Relaxed structures from a DFT study of these cases:
- a 2-atom Au cluster on bare GaN(10-10)
- a single Au adatom on bare GaN(10-10)
- a 3-atom Au cluster on bare GaN(10-10)
- a 4-atom Au cluster on bare GaN(10-10)
- a 5-atom Au cluster on bare GaN(10-10)
- a 6-atom Au cluster on bare GaN(10-10)

They can include metastable forms and reference structures, such as a clean host or a free molecule. Learned potentials proposed many of the starting structures, and made any amorphous part.

A slab (Au3Ga48N48, net moment 1 μB), relaxed in r2SCAN+rVV10 with the first 48 atoms held:
99
Lattice="10.8451 0 0 -4.9375 9.0948 0 0 0 27.6" pbc="T T F"
N 8.517 0.959 2
N 0.464 2.475 2
N 3.256 3.991 2
N 6.048 5.507 2
N -2.005 7.022 2
N 0.787 8.538 2
Ga 1.319 0.9 2.248
Ga 4.111 2.416 2.248
Ga 6.903 3.932 2.248
Ga -1.15 5.448 2.248
Ga 1.642 6.964 2.248
Ga 4.434 8.479 2.248
Ga 6.825 0.746 2.797
Ga -1.228 2.262 2.797
Ga 1.564 3.778 2.797
Ga 4.356 5.293 2.797
Ga -3.697 6.809 2.797
Ga -0.904 8.325 2.797
N 3.105 0.939 2.882
N 5.898 2.455 2.882
N -2.156 3.97 2.882
N 0.637 5.486 2.882
N 3.429 7.002 2.882
N -4.624 8.518 2.882
N 7.118 0.207 4.729
N -0.935 1.723 4.729
N 1.857 3.238 4.729
N 4.649 4.754 4.729
N -3.404 6.27 4.729
N -0.612 7.786 4.729
Ga -0.011 0.02 4.779
Ga 2.781 1.536 4.779
Ga 5.573 3.052 4.779
Ga -2.48 4.567 4.779
Ga 0.312 6.083 4.779
Ga 3.105 7.599 4.779
N 1.699 0.199 5.649
Ga 8.215 1.514 5.622
N 4.491 1.715 5.649
Ga 0.162 3.03 5.622
N 7.284 3.231 5.649
Ga 2.955 4.546 5.622
N -0.77 4.747 5.649
Ga 5.747 6.062 5.622
N 2.023 6.263 5.649
Ga -2.306 7.578 5.622
N 4.815 7.778 5.649
Ga 0.486 9.093 5.622
Ga 1.399 0.764 7.504
N 8.516 0.962 7.472
Ga 4.184 2.273 7.513
N 0.464 2.474 7.473
Ga 6.976 3.783 7.503
N 3.243 3.987 7.493
Ga -1.067 5.304 7.508
N 6.044 5.5 7.481
Ga 1.721 6.821 7.504
N -1.998 7.023 7.485
Ga 4.507 8.348 7.496
N 0.798 8.543 7.488
Ga 7.137 6.828 8.341
Ga 6.823 0.794 8.374
N 3.087 0.965 8.408
Ga -1.246 2.302 8.364
N 5.878 2.486 8.405
Ga 1.528 3.788 8.395
N 8.668 4.004 8.386
Ga 4.339 5.311 8.352
N 0.629 5.512 8.401
N 3.427 7.026 8.403
Ga -0.913 8.365 8.355
N 6.207 8.525 8.387
N -0.917 1.699 10.171
Ga 0.037 0.038 10.257
N 7.144 0.197 10.257
Ga 5.613 2.999 10.345
N 1.852 3.204 10.28
Ga 8.369 4.49 10.311
N 4.667 4.729 10.268
Ga 0.352 6.055 10.319
N 7.448 6.234 10.253
Ga 3.074 7.566 10.283
N -0.583 7.762 10.254
Ga 2.798 1.512 10.35
Ga 5.363 0.147 10.896
Ga 2.869 4.665 10.893
Ga 5.691 6.167 10.906
Ga -2.368 7.708 10.87
N -0.757 4.721 10.999
N 1.699 0.178 11.117
Ga 8.225 1.608 11.065
N 4.492 1.713 11.141
Ga 0.102 3.077 11.141
N 7.299 3.198 11.133
N 2.037 6.26 11.139
N 4.813 7.79 11.125
Au 4.301 8.842 12.848
Au -0.799 2.367 13.31
Au 8.429 0.991 14.922

A slab (Au3Ga48N48, net moment 1 μB), relaxed in r2SCAN+rVV10 with the first 48 atoms held:
99
Lattice="10.8451 0 0 -4.9375 9.0948 0 0 0 27.6" pbc="T T F"
N 8.517 0.959 2
N 0.464 2.475 2
N 3.256 3.991 2
N 6.048 5.507 2
N -2.005 7.022 2
N 0.787 8.538 2
Ga 1.319 0.9 2.248
Ga 4.111 2.416 2.248
Ga 6.903 3.932 2.248
Ga -1.15 5.448 2.248
Ga 1.642 6.964 2.248
Ga 4.434 8.479 2.248
Ga 6.825 0.746 2.797
Ga -1.228 2.262 2.797
Ga 1.564 3.778 2.797
Ga 4.356 5.293 2.797
Ga -3.697 6.809 2.797
Ga -0.904 8.325 2.797
N 3.105 0.939 2.882
N 5.898 2.455 2.882
N -2.156 3.97 2.882
N 0.637 5.486 2.882
N 3.429 7.002 2.882
N -4.624 8.518 2.882
N 7.118 0.207 4.729
N -0.935 1.723 4.729
N 1.857 3.238 4.729
N 4.649 4.754 4.729
N -3.404 6.27 4.729
N -0.612 7.786 4.729
Ga -0.011 0.02 4.779
Ga 2.781 1.536 4.779
Ga 5.573 3.052 4.779
Ga -2.48 4.567 4.779
Ga 0.312 6.083 4.779
Ga 3.105 7.599 4.779
N 1.699 0.199 5.649
Ga 8.215 1.514 5.622
N 4.491 1.715 5.649
Ga 0.162 3.03 5.622
N 7.284 3.231 5.649
Ga 2.955 4.546 5.622
N -0.77 4.747 5.649
Ga 5.747 6.062 5.622
N 2.023 6.263 5.649
Ga -2.306 7.578 5.622
N 4.815 7.778 5.649
Ga 0.486 9.093 5.622
Ga 1.394 0.762 7.493
N 8.52 0.964 7.485
Ga 4.195 2.28 7.5
N 0.464 2.474 7.474
Ga 6.981 3.791 7.511
N 3.251 3.99 7.485
Ga -1.077 5.312 7.498
N 6.056 5.51 7.487
Ga 1.718 6.821 7.51
N -2.005 7.022 7.474
Ga 4.502 8.334 7.5
N 0.781 8.534 7.486
Ga 6.808 0.773 8.354
N 3.094 0.961 8.375
Ga -1.231 2.302 8.369
N 5.887 2.481 8.406
Ga 1.532 3.802 8.369
N -2.159 4.005 8.409
Ga 4.343 5.322 8.353
N 0.61 5.508 8.407
Ga -3.693 6.842 8.377
N 3.413 7.025 8.406
Ga -0.933 8.341 8.376
N -4.636 8.539 8.374
Ga 2.834 1.54 10.246
N -0.924 1.712 10.231
N 1.86 3.223 10.231
N -0.622 7.75 10.248
Ga 5.863 9.072 10.245
N 7.13 0.173 10.257
Ga 5.597 3.015 10.343
Ga 8.377 4.518 10.308
N 4.671 4.726 10.257
Ga 0.348 6.047 10.306
N -3.367 6.261 10.252
Ga 3.122 7.559 10.343
Ga 5.339 0.116 10.884
Ga 8.146 1.647 10.882
Ga 2.881 4.676 10.881
Ga 5.693 6.197 10.882
N 1.695 0.205 10.997
N 4.489 1.703 11.122
N 7.292 3.227 11.139
N 2.021 6.253 11.139
N 4.826 7.774 11.121
Ga 0.183 2.994 11.206
N -0.73 4.675 11.181
Ga -2.334 7.633 11.189
Au 1.114 1.264 12.826
Au -1.365 5.869 12.786
Au -2.473 7.997 13.74

A slab (Au3Ga48N48, net moment 1 μB), relaxed in r2SCAN+rVV10 with the first 48 atoms held:
99
Lattice="10.8451 0 0 -4.9375 9.0948 0 0 0 27.6" pbc="T T F"
N 8.517 0.959 2
N 0.464 2.475 2
N 3.256 3.991 2
N 6.048 5.507 2
N -2.005 7.022 2
N 0.787 8.538 2
Ga 1.319 0.9 2.248
Ga 4.111 2.416 2.248
Ga 6.903 3.932 2.248
Ga -1.15 5.448 2.248
Ga 1.642 6.964 2.248
Ga 4.434 8.479 2.248
Ga 6.825 0.746 2.797
Ga -1.228 2.262 2.797
Ga 1.564 3.778 2.797
Ga 4.356 5.293 2.797
Ga -3.697 6.809 2.797
Ga -0.904 8.325 2.797
N 3.105 0.939 2.882
N 5.898 2.455 2.882
N -2.156 3.97 2.882
N 0.637 5.486 2.882
N 3.429 7.002 2.882
N -4.624 8.518 2.882
N 7.118 0.207 4.729
N -0.935 1.723 4.729
N 1.857 3.238 4.729
N 4.649 4.754 4.729
N -3.404 6.27 4.729
N -0.612 7.786 4.729
Ga -0.011 0.02 4.779
Ga 2.781 1.536 4.779
Ga 5.573 3.052 4.779
Ga -2.48 4.567 4.779
Ga 0.312 6.083 4.779
Ga 3.105 7.599 4.779
N 1.699 0.199 5.649
Ga 8.215 1.514 5.622
N 4.491 1.715 5.649
Ga 0.162 3.03 5.622
N 7.284 3.231 5.649
Ga 2.955 4.546 5.622
N -0.77 4.747 5.649
Ga 5.747 6.062 5.622
N 2.023 6.263 5.649
Ga -2.306 7.578 5.622
N 4.815 7.778 5.649
Ga 0.486 9.093 5.622
Ga 1.393 0.751 7.503
N 8.512 0.956 7.486
Ga 4.192 2.275 7.504
N 0.464 2.47 7.481
Ga 6.981 3.793 7.506
N 3.261 3.992 7.484
Ga -1.08 5.311 7.499
N 6.058 5.512 7.486
Ga 1.718 6.826 7.505
N -2.006 7.022 7.473
Ga 4.514 8.335 7.511
N 0.78 8.536 7.481
Ga 1.549 3.804 8.342
Ga 4.348 5.333 8.35
Ga 6.801 0.766 8.362
N 3.092 0.97 8.386
Ga 9.602 2.283 8.353
N 5.885 2.48 8.409
N -2.161 3.992 8.406
N 0.618 5.5 8.393
Ga -3.697 6.855 8.384
N 3.412 7.028 8.402
Ga -0.935 8.349 8.375
N -4.64 8.549 8.402
N 1.868 3.206 10.248
N -3.382 6.261 10.246
N -0.611 7.761 10.214
N 7.134 0.178 10.257
Ga 2.767 1.461 10.285
N -0.915 1.688 10.259
Ga 5.617 3.047 10.315
Ga 8.345 4.543 10.301
N 4.669 4.736 10.252
Ga 0.343 6.082 10.281
Ga 3.134 7.565 10.338
Ga -4.898 9.06 10.344
Ga 8.141 1.644 10.893
Ga 0.104 3.132 10.899
Ga 2.883 4.685 10.873
Ga 5.691 6.21 10.895
Ga 5.375 0.053 10.958
N 1.72 0.174 11.133
N 4.49 1.729 11.058
N 7.295 3.228 11.14
N -0.769 4.738 11.133
N 2.018 6.255 11.117
N 4.818 7.777 11.135
Ga -2.322 7.644 11.194
Au -1.331 5.994 12.825
Au 4.311 0.889 13.054
Au -1.515 7.998 14.399

A slab (Au3Ga48N48, net moment 1 μB), relaxed in r2SCAN+rVV10 with the first 48 atoms held:
99
Lattice="10.8451 0 0 -4.9375 9.0948 0 0 0 27.6" pbc="T T F"
N 8.517 0.959 2
N 0.464 2.475 2
N 3.256 3.991 2
N 6.048 5.507 2
N -2.005 7.022 2
N 0.787 8.538 2
Ga 1.319 0.9 2.248
Ga 4.111 2.416 2.248
Ga 6.903 3.932 2.248
Ga -1.15 5.448 2.248
Ga 1.642 6.964 2.248
Ga 4.434 8.479 2.248
Ga 6.825 0.746 2.797
Ga -1.228 2.262 2.797
Ga 1.564 3.778 2.797
Ga 4.356 5.293 2.797
Ga -3.697 6.809 2.797
Ga -0.904 8.325 2.797
N 3.105 0.939 2.882
N 5.898 2.455 2.882
N -2.156 3.97 2.882
N 0.637 5.486 2.882
N 3.429 7.002 2.882
N -4.624 8.518 2.882
N 7.118 0.207 4.729
N -0.935 1.723 4.729
N 1.857 3.238 4.729
N 4.649 4.754 4.729
N -3.404 6.27 4.729
N -0.612 7.786 4.729
Ga -0.011 0.02 4.779
Ga 2.781 1.536 4.779
Ga 5.573 3.052 4.779
Ga -2.48 4.567 4.779
Ga 0.312 6.083 4.779
Ga 3.105 7.599 4.779
N 1.699 0.199 5.649
Ga 8.215 1.514 5.622
N 4.491 1.715 5.649
Ga 0.162 3.03 5.622
N 7.284 3.231 5.649
Ga 2.955 4.546 5.622
N -0.77 4.747 5.649
Ga 5.747 6.062 5.622
N 2.023 6.263 5.649
Ga -2.306 7.578 5.622
N 4.815 7.778 5.649
Ga 0.486 9.093 5.622
Ga 1.393 0.761 7.505
N 8.521 0.962 7.487
Ga 4.187 2.283 7.499
N 0.468 2.48 7.481
Ga 6.977 3.791 7.507
N 3.257 3.992 7.473
Ga -1.076 5.303 7.504
N 6.038 5.502 7.485
Ga 1.726 6.82 7.503
N -2.009 7.019 7.484
Ga 4.511 8.334 7.511
N 0.791 8.536 7.481
Ga -0.917 8.351 8.344
Ga 6.816 0.769 8.355
N 3.103 0.961 8.392
Ga -1.231 2.293 8.364
N 5.882 2.471 8.406
Ga 1.56 3.817 8.375
N -2.17 3.995 8.409
Ga 4.319 5.319 8.385
N 0.617 5.515 8.387
Ga 7.121 6.838 8.352
N 3.411 7.032 8.402
N -4.637 8.546 8.401
N 1.877 3.223 10.211
N 4.646 4.731 10.246
N 7.135 0.171 10.263
Ga 2.766 1.509 10.28
N 9.925 1.692 10.258
Ga 5.605 3.055 10.302
Ga 8.348 4.528 10.317
Ga 0.383 6.053 10.288
N 7.446 6.243 10.254
Ga 3.122 7.526 10.346
N -0.589 7.759 10.251
Ga 5.909 9.071 10.337
Ga 5.368 0.108 10.904
Ga 8.148 1.647 10.896
Ga 5.655 6.189 10.897
Ga -2.382 7.713 10.876
Ga 0.145 3.099 10.963
N 1.708 0.199 11.116
N 4.496 1.715 11.136
N 7.28 3.22 11.14
N -0.78 4.755 11.063
N 2.035 6.226 11.132
N 4.814 7.774 11.135
Ga 2.911 4.592 11.188
Au 3.723 2.864 12.838
Au 0.013 4.419 13.061
Au 2.11 4.014 14.459

A slab (Au3Ga48N48, net moment 1 μB), relaxed in PBEsol with the first 48 atoms held:
99
Lattice="10.8451 0 0 -4.9375 9.0948 0 0 0 27.6" pbc="T T F"
N 8.517 0.959 2
N 0.464 2.475 2
N 3.256 3.991 2
N 6.048 5.507 2
N -2.005 7.022 2
N 0.787 8.538 2
Ga 1.319 0.9 2.248
Ga 4.111 2.416 2.248
Ga 6.903 3.932 2.248
Ga -1.15 5.448 2.248
Ga 1.642 6.964 2.248
Ga 4.434 8.479 2.248
Ga 6.825 0.746 2.797
Ga -1.228 2.262 2.797
Ga 1.564 3.778 2.797
Ga 4.356 5.293 2.797
Ga -3.697 6.809 2.797
Ga -0.904 8.325 2.797
N 3.105 0.939 2.882
N 5.898 2.455 2.882
N -2.156 3.97 2.882
N 0.637 5.486 2.882
N 3.429 7.002 2.882
N -4.624 8.518 2.882
N 7.118 0.207 4.729
N -0.935 1.723 4.729
N 1.857 3.238 4.729
N 4.649 4.754 4.729
N -3.404 6.27 4.729
N -0.612 7.786 4.729
Ga -0.011 0.02 4.779
Ga 2.781 1.536 4.779
Ga 5.573 3.052 4.779
Ga -2.48 4.567 4.779
Ga 0.312 6.083 4.779
Ga 3.105 7.599 4.779
N 1.699 0.199 5.649
Ga 8.215 1.514 5.622
N 4.491 1.715 5.649
Ga 0.162 3.03 5.622
N 7.284 3.231 5.649
Ga 2.955 4.546 5.622
N -0.77 4.747 5.649
Ga 5.747 6.062 5.622
N 2.023 6.263 5.649
Ga -2.306 7.578 5.622
N 4.815 7.778 5.649
Ga 0.486 9.093 5.622
Ga 1.394 0.762 7.497
N 8.522 0.965 7.489
Ga 4.195 2.28 7.504
N 0.464 2.475 7.478
Ga 6.983 3.791 7.516
N 3.249 3.99 7.489
Ga -1.076 5.311 7.504
N 6.056 5.51 7.49
Ga 1.717 6.819 7.516
N -2.005 7.022 7.477
Ga 4.503 8.334 7.504
N 0.781 8.533 7.489
Ga 6.809 0.772 8.361
N 3.093 0.961 8.384
Ga -1.229 2.302 8.381
N 5.887 2.481 8.414
Ga 1.531 3.8 8.381
N -2.159 4.006 8.421
Ga 4.344 5.321 8.361
N 0.609 5.508 8.42
Ga -3.693 6.841 8.386
N 3.412 7.025 8.413
Ga -0.933 8.339 8.385
N -4.636 8.54 8.384
N -0.92 1.714 10.247
N 1.856 3.221 10.247
N 7.132 0.171 10.265
Ga 2.835 1.541 10.259
Ga 8.379 4.516 10.325
N 4.672 4.723 10.266
Ga 0.348 6.043 10.323
N -3.365 6.259 10.263
N -0.622 7.747 10.259
Ga 5.862 9.072 10.258
Ga 5.599 3.014 10.352
Ga 3.122 7.557 10.351
Ga 5.337 0.12 10.884
Ga 8.145 1.65 10.887
Ga 2.879 4.679 10.887
Ga 5.692 6.201 10.886
N 1.696 0.203 11.016
N 4.489 1.706 11.14
N 4.823 7.776 11.139
Ga 0.186 2.988 11.247
N 7.29 3.228 11.161
N -0.731 4.677 11.217
N 2.021 6.256 11.16
Ga -2.332 7.629 11.205
Au 1.135 1.229 12.835
Au -1.369 5.873 12.799
Au -2.488 7.996 13.755

A slab (Au3Ga48N48, net moment 1 μB), relaxed in rev-vdW-DF2 with the first 48 atoms held:
99
Lattice="10.8451 0 0 -4.9375 9.0948 0 0 0 27.6" pbc="T T F"
N 8.517 0.959 2
N 0.464 2.475 2
N 3.256 3.991 2
N 6.048 5.507 2
N -2.005 7.022 2
N 0.787 8.538 2
Ga 1.319 0.9 2.248
Ga 4.111 2.416 2.248
Ga 6.903 3.932 2.248
Ga -1.15 5.448 2.248
Ga 1.642 6.964 2.248
Ga 4.434 8.479 2.248
Ga 6.825 0.746 2.797
Ga -1.228 2.262 2.797
Ga 1.564 3.778 2.797
Ga 4.356 5.293 2.797
Ga -3.697 6.809 2.797
Ga -0.904 8.325 2.797
N 3.105 0.939 2.882
N 5.898 2.455 2.882
N -2.156 3.97 2.882
N 0.637 5.486 2.882
N 3.429 7.002 2.882
N -4.624 8.518 2.882
N 7.118 0.207 4.729
N -0.935 1.723 4.729
N 1.857 3.238 4.729
N 4.649 4.754 4.729
N -3.404 6.27 4.729
N -0.612 7.786 4.729
Ga -0.011 0.02 4.779
Ga 2.781 1.536 4.779
Ga 5.573 3.052 4.779
Ga -2.48 4.567 4.779
Ga 0.312 6.083 4.779
Ga 3.105 7.599 4.779
N 1.699 0.199 5.649
Ga 8.215 1.514 5.622
N 4.491 1.715 5.649
Ga 0.162 3.03 5.622
N 7.284 3.231 5.649
Ga 2.955 4.546 5.622
N -0.77 4.747 5.649
Ga 5.747 6.062 5.622
N 2.023 6.263 5.649
Ga -2.306 7.578 5.622
N 4.815 7.778 5.649
Ga 0.486 9.093 5.622
Ga 1.396 0.758 7.515
N 8.52 0.964 7.503
Ga 4.198 2.277 7.523
N 0.464 2.475 7.491
Ga 6.983 3.787 7.533
N 3.25 3.991 7.503
Ga -1.075 5.308 7.521
N 6.056 5.511 7.505
Ga 1.72 6.818 7.533
N -2.005 7.023 7.493
Ga 4.504 8.33 7.523
N 0.78 8.534 7.505
Ga 6.811 0.768 8.397
N 3.094 0.961 8.421
Ga -1.228 2.296 8.412
Ga 1.536 3.796 8.412
Ga 4.346 5.317 8.397
Ga -3.691 6.836 8.422
Ga -0.93 8.335 8.421
N -4.636 8.539 8.421
N 5.887 2.481 8.453
N -2.16 4.005 8.453
N 0.611 5.508 8.452
N 3.412 7.025 8.453
N 7.13 0.172 10.314
Ga 2.834 1.534 10.31
N -0.92 1.714 10.289
N 1.856 3.221 10.289
N 4.671 4.724 10.314
N -3.363 6.261 10.315
N -0.624 7.747 10.311
Ga 5.868 9.069 10.309
Ga 5.6 3.01 10.409
Ga 8.379 4.513 10.367
Ga 0.351 6.042 10.366
Ga 3.124 7.554 10.408
Ga 5.34 0.112 10.978
Ga 8.152 1.642 10.976
Ga 2.882 4.669 10.976
Ga 5.697 6.193 10.978
N 1.695 0.206 11.091
N 4.484 1.709 11.218
N 7.291 3.232 11.236
N 2.017 6.257 11.235
N 4.823 7.781 11.216
Ga 0.187 2.986 11.305
N -0.733 4.679 11.267
Ga -2.33 7.628 11.282
Au -1.357 5.847 12.9
Au 1.109 1.271 12.958
Au -2.459 7.994 13.878

A slab (Au3Ga48N48, net moment 1 μB), relaxed in PBEsol with the first 48 atoms held:
99
Lattice="10.8451 0 0 -4.9375 9.0948 0 0 0 27.6" pbc="T T F"
N 8.517 0.959 2
N 0.464 2.475 2
N 3.256 3.991 2
N 6.048 5.507 2
N -2.005 7.022 2
N 0.787 8.538 2
Ga 1.319 0.9 2.248
Ga 4.111 2.416 2.248
Ga 6.903 3.932 2.248
Ga -1.15 5.448 2.248
Ga 1.642 6.964 2.248
Ga 4.434 8.479 2.248
Ga 6.825 0.746 2.797
Ga -1.228 2.262 2.797
Ga 1.564 3.778 2.797
Ga 4.356 5.293 2.797
Ga -3.697 6.809 2.797
Ga -0.904 8.325 2.797
N 3.105 0.939 2.882
N 5.898 2.455 2.882
N -2.156 3.97 2.882
N 0.637 5.486 2.882
N 3.429 7.002 2.882
N -4.624 8.518 2.882
N 7.118 0.207 4.729
N -0.935 1.723 4.729
N 1.857 3.238 4.729
N 4.649 4.754 4.729
N -3.404 6.27 4.729
N -0.612 7.786 4.729
Ga -0.011 0.02 4.779
Ga 2.781 1.536 4.779
Ga 5.573 3.052 4.779
Ga -2.48 4.567 4.779
Ga 0.312 6.083 4.779
Ga 3.105 7.599 4.779
N 1.699 0.199 5.649
Ga 8.215 1.514 5.622
N 4.491 1.715 5.649
Ga 0.162 3.03 5.622
N 7.284 3.231 5.649
Ga 2.955 4.546 5.622
N -0.77 4.747 5.649
Ga 5.747 6.062 5.622
N 2.023 6.263 5.649
Ga -2.306 7.578 5.622
N 4.815 7.778 5.649
Ga 0.486 9.093 5.622
Ga 1.393 0.76 7.508
N 8.52 0.961 7.49
Ga 4.189 2.283 7.502
N 0.468 2.479 7.483
Ga 6.979 3.79 7.514
N 3.258 3.993 7.476
Ga -1.077 5.303 7.507
N 6.038 5.5 7.49
Ga 1.726 6.82 7.507
N -2.009 7.019 7.488
Ga 4.511 8.333 7.514
N 0.791 8.536 7.484
Ga 6.814 0.769 8.363
N 3.105 0.962 8.401
Ga -1.233 2.292 8.368
N 5.88 2.472 8.422
Ga 1.559 3.818 8.373
N -2.167 3.997 8.426
Ga 4.32 5.319 8.392
N 0.616 5.516 8.398
Ga 7.121 6.836 8.359
N 3.41 7.033 8.413
Ga -0.917 8.351 8.351
N -4.637 8.546 8.409
N 1.878 3.223 10.21
N 7.131 0.171 10.274
Ga 2.765 1.508 10.287
N 9.923 1.689 10.263
Ga 5.607 3.058 10.32
Ga 8.351 4.527 10.338
N 4.644 4.73 10.26
Ga 0.384 6.054 10.3
N 7.448 6.241 10.265
N -0.59 7.759 10.262
Ga 5.908 9.069 10.343
Ga 3.123 7.528 10.356
Ga 5.361 0.115 10.913
Ga 8.143 1.651 10.9
Ga 5.651 6.195 10.901
Ga -2.388 7.719 10.879
Ga 0.145 3.096 10.955
N 1.704 0.205 11.135
N -0.775 4.759 11.105
N 4.488 1.727 11.174
N 7.28 3.224 11.171
Ga 2.904 4.593 11.192
N 2.033 6.232 11.155
N 4.811 7.781 11.158
Au 3.682 2.841 12.844
Au 0.066 4.426 13.054
Au 2.105 3.982 14.507

A slab (Au3Ga48N48, net moment 0.9 μB), relaxed in rev-vdW-DF2 with the first 48 atoms held:
99
Lattice="10.8451 0 0 -4.9375 9.0948 0 0 0 27.6" pbc="T T F"
N 8.517 0.959 2
N 0.464 2.475 2
N 3.256 3.991 2
N 6.048 5.507 2
N -2.005 7.022 2
N 0.787 8.538 2
Ga 1.319 0.9 2.248
Ga 4.111 2.416 2.248
Ga 6.903 3.932 2.248
Ga -1.15 5.448 2.248
Ga 1.642 6.964 2.248
Ga 4.434 8.479 2.248
Ga 6.825 0.746 2.797
Ga -1.228 2.262 2.797
Ga 1.564 3.778 2.797
Ga 4.356 5.293 2.797
Ga -3.697 6.809 2.797
Ga -0.904 8.325 2.797
N 3.105 0.939 2.882
N 5.898 2.455 2.882
N -2.156 3.97 2.882
N 0.637 5.486 2.882
N 3.429 7.002 2.882
N -4.624 8.518 2.882
N 7.118 0.207 4.729
N -0.935 1.723 4.729
N 1.857 3.238 4.729
N 4.649 4.754 4.729
N -3.404 6.27 4.729
N -0.612 7.786 4.729
Ga -0.011 0.02 4.779
Ga 2.781 1.536 4.779
Ga 5.573 3.052 4.779
Ga -2.48 4.567 4.779
Ga 0.312 6.083 4.779
Ga 3.105 7.599 4.779
N 1.699 0.199 5.649
Ga 8.215 1.514 5.622
N 4.491 1.715 5.649
Ga 0.162 3.03 5.622
N 7.284 3.231 5.649
Ga 2.955 4.546 5.622
N -0.77 4.747 5.649
Ga 5.747 6.062 5.622
N 2.023 6.263 5.649
Ga -2.306 7.578 5.622
N 4.815 7.778 5.649
Ga 0.486 9.093 5.622
Ga 1.394 0.756 7.526
N 8.518 0.96 7.504
Ga 4.191 2.28 7.52
N 0.467 2.479 7.498
Ga 6.981 3.787 7.532
N 3.258 3.994 7.491
Ga -1.075 5.3 7.526
N 6.039 5.501 7.504
Ga 1.728 6.817 7.525
N -2.009 7.019 7.503
Ga 4.513 8.329 7.532
N 0.791 8.536 7.499
Ga 6.815 0.764 8.398
N 3.105 0.961 8.436
Ga -1.233 2.287 8.4
Ga 1.561 3.813 8.405
Ga 4.325 5.316 8.423
N 0.616 5.516 8.436
Ga 7.124 6.832 8.394
Ga -0.914 8.346 8.386
N -4.637 8.545 8.448
N 5.881 2.472 8.458
N -2.168 3.997 8.464
N 3.41 7.033 8.452
N 7.13 0.173 10.323
Ga 2.77 1.503 10.333
N 9.921 1.687 10.307
N 1.881 3.224 10.258
N 4.646 4.729 10.305
N 7.448 6.242 10.313
N -0.591 7.761 10.311
Ga 5.61 3.051 10.369
Ga 8.355 4.524 10.392
Ga 0.384 6.051 10.353
Ga 3.123 7.527 10.411
Ga 5.909 9.065 10.396
Ga 5.366 0.104 11.01
Ga 8.148 1.643 10.992
Ga 0.149 3.085 11.025
Ga 5.657 6.185 10.993
Ga -2.385 7.712 10.97
N 1.703 0.211 11.211
N 4.485 1.73 11.248
N 7.278 3.228 11.248
Ga 2.91 4.594 11.246
N -0.769 4.754 11.178
N 2.028 6.237 11.235
N 4.809 7.781 11.235
Au 3.666 2.837 12.958
Au 0.046 4.397 13.169
Au 2.07 3.919 14.689

A slab (Au4Ga48N48), relaxed in r2SCAN+rVV10 with the first 48 atoms held:
100
Lattice="10.8451 0 0 -4.9375 9.0948 0 0 0 27.6" pbc="T T F"
N 8.517 0.959 2
N 0.464 2.475 2
N 3.256 3.991 2
N 6.048 5.507 2
N -2.005 7.022 2
N 0.787 8.538 2
Ga 1.319 0.9 2.248
Ga 4.111 2.416 2.248
Ga 6.903 3.932 2.248
Ga -1.15 5.448 2.248
Ga 1.642 6.964 2.248
Ga 4.434 8.479 2.248
Ga 6.825 0.746 2.797
Ga -1.228 2.262 2.797
Ga 1.564 3.778 2.797
Ga 4.356 5.293 2.797
Ga -3.697 6.809 2.797
Ga -0.904 8.325 2.797
N 3.105 0.939 2.882
N 5.898 2.455 2.882
N -2.156 3.97 2.882
N 0.637 5.486 2.882
N 3.429 7.002 2.882
N -4.624 8.518 2.882
N 7.118 0.207 4.729
N -0.935 1.723 4.729
N 1.857 3.238 4.729
N 4.649 4.754 4.729
N -3.404 6.27 4.729
N -0.612 7.786 4.729
Ga -0.011 0.02 4.779
Ga 2.781 1.536 4.779
Ga 5.573 3.052 4.779
Ga -2.48 4.567 4.779
Ga 0.312 6.083 4.779
Ga 3.105 7.599 4.779
N 1.699 0.199 5.649
Ga 8.215 1.514 5.622
N 4.491 1.715 5.649
Ga 0.162 3.03 5.622
N 7.284 3.231 5.649
Ga 2.955 4.546 5.622
N -0.77 4.747 5.649
Ga 5.747 6.062 5.622
N 2.023 6.263 5.649
Ga -2.306 7.578 5.622
N 4.815 7.778 5.649
Ga 0.486 9.093 5.622
Ga 1.389 0.753 7.51
N 8.518 0.962 7.477
Ga 4.19 2.272 7.508
N 0.444 2.463 7.49
Ga 6.988 3.791 7.513
N 3.255 3.988 7.485
Ga -1.084 5.309 7.502
N 6.066 5.513 7.484
Ga 1.717 6.827 7.493
N -2.006 7.025 7.48
Ga 4.515 8.348 7.501
N 0.788 8.536 7.457
Ga 1.543 3.788 8.343
Ga 4.361 5.31 8.345
Ga 6.793 0.787 8.352
N 3.081 0.968 8.39
Ga 9.579 2.278 8.393
N 5.88 2.496 8.394
N -2.158 4.003 8.435
N 0.623 5.494 8.381
Ga -3.694 6.843 8.383
N 3.433 7.013 8.374
Ga -0.913 8.368 8.36
N 6.2 8.539 8.434
N 7.103 0.179 10.153
Ga 0.352 6.09 10.246
Ga 3.083 7.575 10.235
N -0.585 7.778 10.18
Ga 0.034 0.012 10.342
Ga 2.824 1.471 10.316
N 9.903 1.698 10.298
Ga 5.618 2.978 10.346
N 1.86 3.192 10.252
Ga 8.339 4.496 10.349
N 4.693 4.725 10.256
N -3.39 6.246 10.281
Ga 0.101 3.13 10.924
Ga 2.901 4.653 10.853
Ga 5.681 6.193 10.918
Ga 5.389 0.077 11.073
Ga 8.122 1.521 11.104
N 4.492 1.7 11.115
N 2.043 6.23 11.065
Ga -2.303 7.659 11.051
N 1.715 0.189 11.155
N 7.305 3.173 11.157
N -0.756 4.759 11.185
N 4.796 7.801 11.174
Au -0.953 6.159 12.79
Au 3.4 8.584 12.773
Au 0.918 8.446 13.436
Au -1.742 8.559 13.406
